Relaxed structures: Pm-3m ZrRu(110) on I4/mmm SrO2(001)

5 cells of ZrRu(110) on 6 of SrO2(001), with [1-1-2] along [120]; the film is strained by +3.0% and −2.9% in the plane and −0.5% along its normal. The learned potential PET-MAD placed the film on the substrate, for up to three pairs of terminations. DFT then relaxed up to 6 Å on each side of the interface, with the rest of the substrate held and the rest of the film rigid, and the same atoms of each slab alone.

The interface (72 O, 25 Ru, 36 Sr and 25 Zr atoms), relaxed in r2SCAN+rVV10:
158
Lattice="3.5317 7.0633 0 -7.0633 7.0633 0 0 0 43.2" pbc="T T F"
O -0.004 3.525 6.57
O -3.536 7.056 6.57
O -0.004 7.056 6.57
O 3.528 7.056 6.57
O -3.536 10.588 6.57
O -0.004 10.588 6.57
Sr -1.77 5.291 7.369
Sr 1.762 5.291 7.369
Sr -5.301 8.822 7.369
Sr -1.77 8.822 7.369
Sr 1.762 8.822 7.369
Sr -1.77 12.354 7.369
O -0.003 3.525 8.078
O -3.535 7.057 8.078
O -0.003 7.057 8.078
O 3.528 7.057 8.078
O -3.535 10.588 8.078
O -0.003 10.588 8.078
O -1.775 5.303 9.922
O 1.756 5.303 9.922
O -5.307 8.835 9.922
O -1.775 8.835 9.922
O 1.756 8.835 9.922
O -1.775 12.366 9.922
Sr -0.005 3.532 10.673
Sr -3.536 7.064 10.673
Sr -0.005 7.064 10.673
Sr 3.527 7.064 10.673
Sr -3.536 10.595 10.673
Sr -0.005 10.595 10.673
O -1.766 1.766 11.413
O -5.297 5.297 11.413
O -1.766 5.298 11.413
O 1.766 5.298 11.413
O -5.298 8.829 11.413
O -1.766 8.829 11.413
O 0 0 13.236
O -3.532 3.532 13.236
O 0 3.532 13.236
O -3.532 7.063 13.236
O 0 7.063 13.236
O -3.532 10.595 13.236
Sr -1.766 1.766 13.985
Sr -5.297 5.297 13.985
Sr -1.766 5.298 13.985
Sr 1.766 5.298 13.985
Sr -5.298 8.829 13.985
Sr -1.766 8.829 13.985
O 0 0 14.734
O -3.532 3.532 14.734
O 0 3.532 14.734
O -3.532 7.063 14.734
O 0 7.063 14.734
O -3.532 10.595 14.734
O -1.766 1.766 16.556
O -5.297 5.297 16.556
O -1.766 5.298 16.556
O 1.766 5.298 16.556
O -5.298 8.829 16.556
O -1.766 8.829 16.556
Sr 0 0 17.305
Sr -3.532 3.532 17.305
Sr 0 3.532 17.305
Sr -3.532 7.063 17.305
Sr 0 7.063 17.305
Sr -3.532 10.595 17.305
O -1.766 1.766 18.054
O -5.297 5.297 18.054
O -1.766 5.298 18.054
O 1.766 5.298 18.054
O -5.298 8.829 18.054
O -1.766 8.829 18.054
O 0 0 19.876
O -3.532 3.532 19.876
O 0 3.532 19.876
O -3.532 7.063 19.876
O 0 7.063 19.876
O -3.532 10.595 19.876
Sr -1.749 5.295 20.417
Sr -1.781 12.367 20.42
Sr -1.765 8.833 20.745
Sr -1.758 1.762 20.758
Sr 1.768 5.301 20.776
Sr -5.303 8.841 20.758
O -0.07 6.996 21.347
O -3.459 10.67 21.347
O -0.081 3.596 21.36
O -3.524 3.681 21.356
O -3.537 6.921 21.355
O -6.978 7.008 21.36
O -1.764 8.834 23.212
O -1.764 1.811 23.336
O 1.769 5.301 23.32
O -5.295 8.793 23.334
Sr 0.048 7.109 23.719
Sr -3.575 10.556 23.725
Sr 0.126 3.506 23.829
Sr 3.413 7.1 23.825
Sr -3.538 7.229 23.76
Sr 0.009 10.429 23.774
O -1.66 5.326 24.399
O -1.854 12.353 24.39
O -0.901 7.503 26.068
O -2.59 10.18 26.068
O 1.101 3.161 26.209
O -3.312 4.033 26.187
O -3.729 6.593 26.175
O 2.472 7.454 26.211
Zr -1.903 5.644 26.329
Zr -1.607 12.046 26.323
Zr 0.02 1.776 27.326
Zr 0.682 7.373 27.321
Zr -4.172 10.309 27.323
Ru 0.384 4.671 27.585
Ru -1.747 8.837 27.622
Ru -3.879 13.004 27.587
Ru -2.435 3 27.655
Ru -4.595 7.616 27.657
Zr -1.062 3.929 29.646
Zr -5.966 6.686 29.649
Zr 1.783 5.308 29.696
Ru -0.682 6.735 29.724
Zr -3.135 8.119 29.672
Zr -0.36 9.558 29.673
Ru -2.814 10.943 29.726
Ru -3.514 5.307 29.781
Ru 2.163 8.118 29.76
Ru -5.659 9.56 29.762
Zr 0.018 1.776 31.97
Ru -2.454 3.189 31.97
Ru 0.372 4.602 31.97
Zr -2.101 6.014 31.97
Ru -4.573 7.427 31.97
Zr 0.725 7.427 31.97
Ru -1.747 8.84 31.97
Zr -4.22 10.252 31.97
Zr -1.394 11.665 31.97
Ru -3.866 13.078 31.97
Zr -1.036 3.897 34.291
Ru -3.511 5.307 34.276
Zr 1.79 5.31 34.291
Zr -5.98 6.722 34.291
Ru -0.685 6.72 34.276
Zr -3.155 8.135 34.291
Ru 2.14 8.133 34.276
Ru -5.63 9.545 34.276
Zr -0.329 9.548 34.291
Ru -2.804 10.958 34.276
Ru -2.446 3.19 36.34
Ru 0.379 4.603 36.34
Ru -4.565 7.428 36.34
Ru -1.74 8.841 36.34
Ru -3.859 13.079 36.34
Zr 0.027 1.779 36.575
Zr -2.092 6.017 36.575
Zr 0.733 7.43 36.575
Zr -4.211 10.255 36.575
Zr -1.386 11.668 36.575

The strained slab of Pm-3m ZrRu(110) alone (25 Ru and 25 Zr atoms), relaxed in r2SCAN+rVV10:
50
Lattice="3.5317 7.0633 0 -7.0633 7.0633 0 0 0 22.4" pbc="T T F"
Zr 0.046 1.831 6.613
Zr -2.074 6.069 6.614
Zr 0.751 7.483 6.615
Zr -4.194 10.308 6.615
Zr -1.367 11.72 6.613
Ru -2.448 3.297 6.8
Ru 0.379 4.708 6.801
Ru -4.566 7.534 6.801
Ru -1.742 8.949 6.8
Ru -3.862 13.187 6.801
Zr -1.016 3.958 8.898
Ru -3.491 5.373 8.912
Zr 1.809 5.371 8.899
Zr -5.961 6.783 8.898
Ru -0.665 6.786 8.912
Zr -3.136 8.196 8.899
Ru 2.159 8.199 8.912
Ru -5.61 9.611 8.911
Zr -0.311 9.609 8.899
Ru -2.785 11.024 8.912
Zr 0.044 1.838 11.202
Ru -2.428 3.25 11.202
Ru 0.397 4.663 11.202
Zr -2.075 6.076 11.202
Ru -4.547 7.488 11.202
Zr 0.751 7.488 11.202
Ru -1.721 8.901 11.202
Zr -4.194 10.314 11.202
Zr -1.368 11.726 11.202
Ru -3.841 13.139 11.202
Zr -1.01 3.958 13.522
Ru -3.485 5.369 13.507
Zr 1.816 5.371 13.522
Zr -5.954 6.784 13.522
Ru -0.66 6.781 13.507
Zr -3.129 8.196 13.522
Ru 2.166 8.194 13.507
Ru -5.604 9.607 13.507
Zr -0.303 9.609 13.522
Ru -2.779 11.019 13.507
Ru -2.42 3.251 15.571
Ru 0.405 4.664 15.571
Ru -4.539 7.489 15.571
Ru -1.714 8.902 15.571
Ru -3.833 13.14 15.571
Zr 0.053 1.84 15.807
Zr -2.066 6.078 15.807
Zr 0.759 7.491 15.807
Zr -4.185 10.316 15.807
Zr -1.36 11.729 15.807
